Relaxed structures from a DFT study of the reaction O-H* + SiMe3(NMe2) + MeNH2 → O-SiMe3* + HNMe2 + MeNH2 (first ligand exchange) on α-cristobalite SiO2(101) with 4.9 single silanols per nm²

They can include metastable forms and reference structures, such as a clean host or a free molecule. Learned potentials proposed many of the starting structures, and made any amorphous part.

A slab (C3H24O64Si33), relaxed in r2SCAN+rVV10 with the first 40 atoms held:
124
Lattice="12.8567 0 0 -2.0524 12.6918 0 0 0 27.5" pbc="T T F"
H 7.08 2.814 6
H 3.353 5.987 6
H -0.375 9.16 6
H 8.755 12.333 6
H 1.73 0.184 6.474
H 10.859 3.357 6.474
H 7.132 6.53 6.474
H 3.405 9.703 6.474
O 5.86 1.102 7.332
O 2.133 4.275 7.332
O 11.262 7.448 7.332
O 7.535 10.621 7.332
Si 6.589 2.542 7.355
Si 2.862 5.715 7.355
Si -0.866 8.888 7.355
Si 8.264 12.061 7.355
Si 2.254 0.294 7.843
O 9.266 0.518 7.774
Si 11.383 3.467 7.843
O 5.539 3.691 7.774
Si 7.656 6.64 7.843
O 1.812 6.864 7.774
Si 3.929 9.813 7.843
O 10.942 10.037 7.774
O 0 2.816 7.898
O 9.129 5.989 7.898
O 5.402 9.162 7.898
O 1.675 12.335 7.898
Si 5.232 0.017 8.345
O 2.383 1.84 8.29
Si 1.505 3.19 8.345
O 11.512 5.013 8.29
Si 10.634 6.363 8.345
O 7.785 8.186 8.29
Si 6.907 9.536 8.345
O 4.058 11.358 8.29
O 7.806 2.577 8.414
O 4.078 5.75 8.414
O 0.351 8.923 8.414
O 9.48 12.096 8.414
Si 10.774 11.237 8.848
Si 9.108 1.719 8.853
O 10.408 2.677 8.864
Si 5.378 4.894 8.853
O 6.681 5.848 8.863
Si 1.65 8.065 8.853
O 2.952 9.02 8.864
O -0.775 12.188 8.866
O 5.255 0.63 9.84
O 1.526 3.821 9.83
O 10.667 7.009 9.821
O 6.93 10.181 9.822
O 10.526 10.654 10.332
O 8.935 1.15 10.354
O 5.193 4.334 10.358
O 1.458 7.489 10.35
O 9.222 5.327 11.218
O 5.474 8.519 11.232
Si 4.609 0.399 11.3
O 0.108 2.135 11.259
Si 0.871 3.563 11.277
Si 9.995 6.749 11.258
Si 6.264 9.934 11.265
O 1.735 11.696 11.291
O 3.618 1.633 11.631
O -0.155 4.762 11.624
O 8.964 7.941 11.597
O 5.252 11.139 11.613
Si 9.414 1.359 11.889
Si 5.682 4.549 11.888
Si 1.935 7.698 11.884
Si 11.049 10.825 11.851
O -0.342 10.17 11.989
O 10.884 0.741 12.139
O 7.152 3.932 12.123
O 3.409 7.089 12.123
O 9.535 2.925 12.266
O 5.797 6.114 12.272
O 2.041 9.258 12.279
O -1.66 12.382 12.253
O 5.767 0.4 12.429
Si 12.439 1.082 12.384
O 2.033 3.593 12.404
Si 8.7 4.3 12.365
O 11.154 6.765 12.388
Si 4.95 7.485 12.37
O 7.43 9.936 12.386
Si 1.168 10.618 12.361
Si 8.739 9.062 12.746
O 8.353 0.596 12.832
Si 3.374 2.765 12.762
O 4.635 3.772 12.845
Si -0.383 5.905 12.75
O 0.891 6.899 12.832
O 10.022 10.045 12.832
Si 5.059 12.253 12.781
O 8.918 5.004 13.822
O 5.139 8.188 13.831
O 1.267 11.275 13.822
O -0.177 1.732 13.859
H 0.735 1.708 14.177
O 3.036 2.081 14.202
H 9.812 4.937 14.183
O -0.733 5.219 14.186
H 6.039 8.187 14.184
O 8.398 8.336 14.163
H 4.84 10.58 14.237
O 4.905 11.541 14.227
H 8.722 7.436 14.286
H -0.286 4.397 14.41
H 3.632 1.396 14.52
H 1.27 8.396 15.126
H -1.278 10.087 15.17
H 2.857 9.122 15.369
Si 1.067 10.846 15.418
H -1.213 11.805 15.555
C 1.812 9.163 15.685
C -0.759 10.835 15.774
H 2.964 12.301 16.026
H 3.472 0.41 16.409
C 1.952 12.147 16.411
H 1.773 8.886 16.742
H -0.957 10.606 16.824
H 2.041 11.845 17.457

A slab (C3H24O64Si33), relaxed in r2SCAN+rVV10 with the first 40 atoms held:
124
Lattice="12.8567 0 0 -2.0524 12.6918 0 0 0 27.5" pbc="T T F"
H 7.08 2.814 6
H 3.353 5.987 6
H -0.375 9.16 6
H 8.755 12.333 6
H 1.73 0.184 6.474
H 10.859 3.357 6.474
H 7.132 6.53 6.474
H 3.405 9.703 6.474
O 5.86 1.102 7.332
O 2.133 4.275 7.332
O 11.262 7.448 7.332
O 7.535 10.621 7.332
Si 6.589 2.542 7.355
Si 2.862 5.715 7.355
Si -0.866 8.888 7.355
Si 8.264 12.061 7.355
Si 2.254 0.295 7.843
O 9.267 0.518 7.773
Si 11.383 3.467 7.843
O 5.539 3.691 7.773
Si 7.656 6.64 7.843
O 1.812 6.864 7.773
Si 3.929 9.813 7.843
O 10.941 10.037 7.773
O 0 2.816 7.898
O 9.129 5.989 7.898
O 5.402 9.162 7.898
O 1.675 12.335 7.898
Si 5.232 0.017 8.345
O 2.383 1.84 8.29
Si 1.505 3.19 8.345
O 11.512 5.013 8.29
Si 10.634 6.363 8.345
O 7.785 8.186 8.29
Si 6.907 9.536 8.345
O 4.058 11.358 8.29
O 7.806 2.577 8.414
O 4.078 5.75 8.414
O 0.351 8.923 8.414
O 9.481 12.096 8.414
Si 9.107 1.721 8.849
Si 5.379 4.891 8.85
Si 10.774 11.239 8.848
O 10.408 2.677 8.862
O 6.679 5.848 8.863
Si 1.65 8.066 8.859
O 2.953 9.02 8.863
O -0.773 12.187 8.866
O 5.255 0.633 9.837
O 1.537 3.819 9.83
O 10.669 7.017 9.817
O 6.917 10.164 9.83
O 8.93 1.15 10.347
O 5.202 4.288 10.339
O 10.516 10.681 10.34
O 1.463 7.515 10.368
O 0.117 2.112 11.234
O 9.21 5.343 11.202
Si 4.618 0.389 11.297
Si 0.877 3.543 11.27
Si 9.998 6.757 11.254
O 5.465 8.551 11.311
Si 6.27 9.955 11.291
O 1.769 11.67 11.297
O 3.594 1.6 11.63
O -0.155 4.733 11.619
O 8.978 7.954 11.606
O 5.291 11.193 11.616
Si 9.427 1.375 11.871
Si 5.698 4.526 11.862
Si 1.936 7.686 11.912
O -0.332 10.183 11.949
Si 11.056 10.831 11.855
O 10.888 0.729 12.107
O 7.168 3.912 12.121
O 3.41 7.075 12.13
O 9.574 2.944 12.23
O 5.802 6.095 12.197
Si 8.714 4.304 12.349
O -1.644 12.387 12.294
O 5.774 0.426 12.424
Si 12.434 1.081 12.369
O 2.03 3.548 12.407
O 11.161 6.75 12.378
Si 4.954 7.458 12.4
O 2.023 9.239 12.357
O 7.456 9.962 12.391
Si 1.171 10.605 12.369
Si -0.386 5.877 12.746
O 8.364 0.65 12.838
Si 3.389 2.746 12.755
O 4.652 3.747 12.828
O 0.893 6.858 12.835
Si 8.753 9.074 12.756
O 10.042 10.051 12.843
Si 5.076 12.294 12.787
O -0.226 1.779 13.833
O 8.937 4.999 13.808
O 5.139 8.017 13.906
O 1.247 11.238 13.865
H 0.88 12.121 13.975
H 9.844 4.966 14.143
H 0.656 1.723 14.219
O 3.098 2.047 14.204
O -0.758 5.166 14.166
H 6.038 8.224 14.19
O 8.408 8.354 14.173
O 4.928 11.565 14.195
H -0.393 4.289 14.326
H 8.715 7.449 14.3
H 3.843 1.885 14.793
H 5.894 1.37 15.447
H 4.536 0.216 15.614
H 2.834 10.041 15.836
Si 4.609 11.73 15.808
C 5.515 0.507 16.004
H 4.395 9.304 16.183
H 8.768 0.233 16.29
C 3.773 10.179 16.377
H 6.905 11.184 16.506
C 6.227 12.026 16.671
H 5.391 0.803 17.048
H 3.551 10.213 17.446
H 6.096 12.143 17.749
